Relaxed structures from a DFT study of the aqueous cleavage of the Sn-O bond of Sn(OH)2F-OSn(OH)3 (a cluster model of SnO2) by F⁻; 3 further explicit waters

They can include metastable forms and fragments. Learned potentials proposed many of the starting structures.

The reactants' complex (2 F, 11 H, 9 O and 2 Sn atoms, charge -1, singlet), relaxed in B3LYP-D4 in a continuum of water:
24
pbc="F F F"
O 0.385 -2.83 2.019
Sn 0.748 -1.854 0.312
O 2.205 -0.461 0.228
O 1.913 -3.237 -0.614
O -0.389 -0.28 1.222
Sn -0.951 1.673 0.623
O -1.422 3.492 -0.102
O -1.426 0.762 -1.305
F -0.129 2.332 2.338
F 0.395 1.772 -2.655
O -0.723 -1.773 -1.07
O 1.03 1.844 -0.264
O -2.821 1.415 1.327
H 0.855 -3.68 2.027
H 2.953 -0.749 -0.32
H 1.435 -4.073 -0.732
H -0.627 3.992 -0.341
H -0.756 1.147 -1.984
H -0.486 -2.264 -1.874
H -1.246 -0.227 -1.296
H 0.898 1.866 -1.287
H 1.58 1.021 -0.082
H -0.474 -0.396 2.183
H -2.947 0.509 1.65

The products' complex (2 F, 11 H, 9 O and 2 Sn atoms, charge -1, singlet), relaxed in B3LYP-D4 in a continuum of water:
24
pbc="F F F"
O 2.994 -1.293 -2.431
Sn 1.095 -1.023 -1.872
O 0.393 -1.522 -3.717
O 0.356 0.862 -1.848
O 2.086 -0.381 -0.001
Sn -1.309 0.495 1.995
O -1.681 -0.994 0.665
O -0.851 1.789 0.241
F -1.871 -0.632 3.581
F -3.215 1.165 1.792
O 0.118 -2.36 -0.781
O -0.816 2.103 3.132
O 0.633 -0.182 2.057
H 3.026 -1.573 -3.36
H -0.562 -1.692 -3.685
H -0.162 1.041 -2.65
H -2.542 -0.884 0.233
H -0.374 1.394 -0.567
H -0.547 -1.878 -0.215
H -0.368 2.595 0.486
H 1.478 -0.271 0.835
H -1.617 2.563 3.428
H 2.604 0.435 -0.085
H 1.134 0.243 2.769

An intermediate (2 F, 11 H, 9 O and 2 Sn atoms, charge -1, singlet), relaxed in B3LYP-D4 in a continuum of water:
24
pbc="F F F"
O 2.541 1.548 0.907
Sn 1.129 1.312 -0.533
O 2.238 1.69 -2.186
O -0.425 0.791 -1.985
O -0.276 0.553 0.862
Sn -1.586 -1.166 0.993
O -0.877 -1.505 2.866
O -0.094 -2.328 0.155
F -2.896 -2.711 1.065
F -3.032 0.075 1.691
O 0.378 3.186 -0.381
O -2.147 -0.72 -0.941
O 1.727 -0.809 -0.714
H 3.002 0.711 1.073
H 3.163 1.841 -1.937
H -1.169 0.163 -1.61
H -1.54 -1.26 3.531
H 0.269 -2.951 0.803
H -0.278 3.234 0.332
H 1.008 -1.483 -0.376
H -0.074 0.373 -2.789
H -3.019 -0.296 -0.96
H 0.003 0.81 1.757
H 1.957 -1.061 -1.624

A reactant or product on its own (1 F, 5 H, 6 O and 2 Sn atoms, singlet), relaxed in B3LYP-D4 in a continuum of water:
14
pbc="F F F"
O -0.708 2.551 1.496
Sn 0.516 1.326 0.551
O 2.09 2.367 -0.033
O 0.858 -0.186 1.799
O -0.402 0.44 -0.965
Sn -0.742 -1.487 -1.156
O -0.11 -2.466 0.432
O -2.524 -1.957 -1.842
F 0.331 -2.078 -2.684
H -0.805 3.397 1.025
H 2.65 1.856 -0.644
H 1.758 -0.177 2.167
H 0.307 -1.806 1.039
H -3.22 -1.78 -1.185

A reactant or product on its own (2 F, 2 H, 2 O and 1 Sn atoms, singlet), relaxed in B3LYP-D4 in a continuum of water:
7
pbc="F F F"
O 0.085 1.77 0.612
Sn -0.063 -0.032 -0.124
O 0.96 -1.258 1.001
F 0.525 -0.104 -1.984
F -1.918 -0.604 -0.317
H -0.487 2.402 0.138
H 0.898 -2.174 0.675
